Relaxed point defects in La3Co2Al3 (Cmcm)

Each is one defect in a periodic cell, named by the atoms that it adds and removes. Nearby atoms may have rearranged, and its site needn't be the most stable one. Unless it was free, the lattice is the bulk crystal's, which may come from another functional.

One La vacancy (Al24Co16La23, net moment 15.5 μB), relaxed in r2SCAN:
63
Lattice="-9.3188 0 0 0 10.4132 0 0 0 -14.5153" pbc="T T T"
Al -4.659 1.283 -13.983
Al -6.975 6.542 -13.945
Al -2.344 6.542 -13.945
Al 0 1.358 -13.76
Co -6.958 2.157 -13.334
Co -2.361 2.157 -13.334
Co -4.659 7.319 -13.298
Co 0 7.325 -13.321
La -4.659 4.205 -12.897
La 0 4.313 -12.884
La -7.064 9.486 -12.797
La -2.255 9.486 -12.797
La -4.659 0.716 -10.886
Al -7.473 2.251 -10.886
Al -1.845 2.251 -10.886
La -6.948 5.685 -10.886
La -2.371 5.685 -10.886
Al 0 7.679 -10.886
Al -4.659 7.843 -10.886
La -7.064 9.486 -8.976
La -2.255 9.486 -8.976
La -4.659 4.205 -8.876
La 0 4.313 -8.889
Co -4.659 7.319 -8.474
Co 0 7.325 -8.452
Co -6.958 2.157 -8.439
Co -2.361 2.157 -8.439
Al 0 1.358 -8.013
Al -4.659 1.283 -7.79
Al -6.975 6.542 -7.828
Al -2.344 6.542 -7.828
Al -4.659 9.139 -6.784
Al 0 9.161 -6.765
Al -6.988 3.959 -6.728
Al -2.331 3.959 -6.728
Co -4.659 3.108 -6.085
Co 0 3.127 -6.106
Co -6.988 8.326 -6.086
Co -2.331 8.326 -6.086
La -7.034 0.995 -5.682
La -2.285 0.995 -5.682
La -4.659 6.219 -5.632
La 0 6.22 -5.639
Al -4.659 2.618 -3.629
Al 0 2.645 -3.629
La -6.98 4.647 -3.629
La -2.339 4.647 -3.629
Al -6.988 7.842 -3.629
Al -2.331 7.842 -3.629
La -4.659 9.849 -3.629
La 0 9.841 -3.629
La -7.034 0.995 -1.575
La -2.285 0.995 -1.575
La -4.659 6.219 -1.626
La 0 6.22 -1.619
Co -4.659 3.108 -1.172
Co 0 3.127 -1.151
Co -6.988 8.326 -1.172
Co -2.331 8.326 -1.172
Al -6.988 3.959 -0.53
Al -2.331 3.959 -0.53
Al -4.659 9.139 -0.474
Al 0 9.161 -0.492

One Co vacancy (Al24Co15La24, net moment 16.1 μB), relaxed in r2SCAN:
63
Lattice="-9.3188 0 0 0 10.4132 0 0 0 -14.5153" pbc="T T T"
Al -4.661 1.537 -13.977
Al -0.001 1.456 -14.019
Al -6.951 6.729 -13.963
Al -2.371 6.729 -13.963
Co -4.661 7.565 -13.355
Co -6.999 2.3 -13.34
Co -2.323 2.3 -13.34
La -6.907 9.738 -12.95
La -2.414 9.738 -12.95
La -0.001 4.279 -12.844
La -4.661 4.449 -12.821
Al -0.001 7.609 -12.803
La -0.001 0.575 -10.969
La -4.661 0.666 -10.868
Al -7.006 2.728 -10.889
Al -2.315 2.728 -10.889
Al -4.661 7.825 -10.91
La -7.267 6.097 -10.819
La -2.055 6.097 -10.819
La -0.001 4.211 -8.867
La -4.661 4.291 -8.927
La -7.037 9.444 -8.857
La -2.285 9.444 -8.857
Co -6.99 2.13 -8.456
Co -2.331 2.13 -8.456
Co -4.661 7.399 -8.455
Co -0.001 7.309 -8.127
Al -4.661 1.333 -7.787
Al -0.001 1.296 -7.832
Al -6.949 6.531 -7.717
Al -2.373 6.531 -7.717
Al -6.965 3.956 -6.728
Al -2.357 3.956 -6.728
Al -4.661 9.177 -6.724
Al -0.001 9.219 -6.611
Co -4.661 3.143 -6.081
Co -0.001 3.124 -6.125
Co -6.995 8.381 -6.067
Co -2.327 8.381 -6.067
La -6.997 1.04 -5.616
La -2.325 1.04 -5.616
La -4.661 6.224 -5.585
La -0.001 6.25 -5.608
Al -0.001 2.766 -3.664
La -6.99 4.772 -3.652
La -2.331 4.772 -3.652
La -4.661 9.983 -3.669
Al -4.661 2.768 -3.645
Al -6.989 7.968 -3.648
Al -2.333 7.968 -3.648
La -0.001 9.979 -3.548
La -6.98 1.216 -1.649
La -2.341 1.216 -1.649
La -4.661 6.402 -1.629
La -0.001 6.405 -1.639
Co -4.661 3.319 -1.201
Co -0.001 3.315 -1.202
Co -6.975 8.52 -1.223
Co -2.347 8.52 -1.223
Al -4.661 9.357 -0.59
Al -6.986 4.156 -0.513
Al -2.336 4.156 -0.513
Al -0.001 9.307 -0.474

One Al vacancy (Al23Co16La24, net moment 16.3 μB), relaxed in r2SCAN:
63
Lattice="-9.3188 0 0 0 10.4132 0 0 0 -14.5153" pbc="T T T"
Al 0 1.313 -14.003
Al -4.701 1.351 -13.966
Al -6.963 6.493 -14.002
Al -2.374 6.537 -13.906
Co -9.312 7.259 -13.559
Co -7.01 2.125 -13.31
Co -2.356 2.108 -13.337
Co -4.684 7.397 -13.344
La -0.077 4.185 -12.874
La -7.038 9.424 -12.902
La -2.356 9.569 -12.945
La -4.589 4.317 -12.784
La -4.714 0.528 -10.889
La -9.272 0.656 -10.889
Al -2.38 2.578 -10.889
Al -6.938 2.707 -10.889
La -7.119 5.941 -10.889
La -1.115 7.203 -10.889
Al -4.442 7.619 -10.889
La -4.589 4.317 -8.994
La -0.077 4.185 -8.904
La -7.038 9.424 -8.876
La -2.356 9.569 -8.832
Co -7.01 2.125 -8.467
Co -2.356 2.108 -8.441
Co -4.684 7.397 -8.434
Co -9.312 7.259 -8.219
Al -2.374 6.537 -7.872
Al 0 1.313 -7.775
Al -4.701 1.351 -7.811
Al -6.963 6.493 -7.776
Al -6.966 3.937 -6.757
Al -2.382 3.943 -6.734
Al -4.697 9.172 -6.714
Al -0.015 9.184 -6.698
Co -4.681 3.113 -6.063
Co -0.013 3.127 -6.078
Co -7.017 8.329 -6.078
Co -2.354 8.354 -6.069
La -0.035 6.219 -5.685
La -7.007 1.02 -5.616
La -2.352 1.022 -5.619
La -4.653 6.201 -5.634
Al -4.678 2.673 -3.631
Al -0.017 2.653 -3.631
La -7.023 4.669 -3.631
La -2.331 4.664 -3.631
Al -7.002 7.857 -3.631
Al -2.373 7.873 -3.631
La -4.695 9.892 -3.631
La -0.022 9.864 -3.631
La -7.007 1.02 -1.647
La -2.352 1.022 -1.643
La -4.653 6.201 -1.628
La -0.035 6.219 -1.577
Co -4.681 3.113 -1.199
Co -0.013 3.127 -1.185
Co -7.017 8.329 -1.184
Co -2.354 8.354 -1.193
Al -0.015 9.184 -0.564
Al -6.966 3.937 -0.505
Al -2.382 3.943 -0.529
Al -4.697 9.172 -0.548
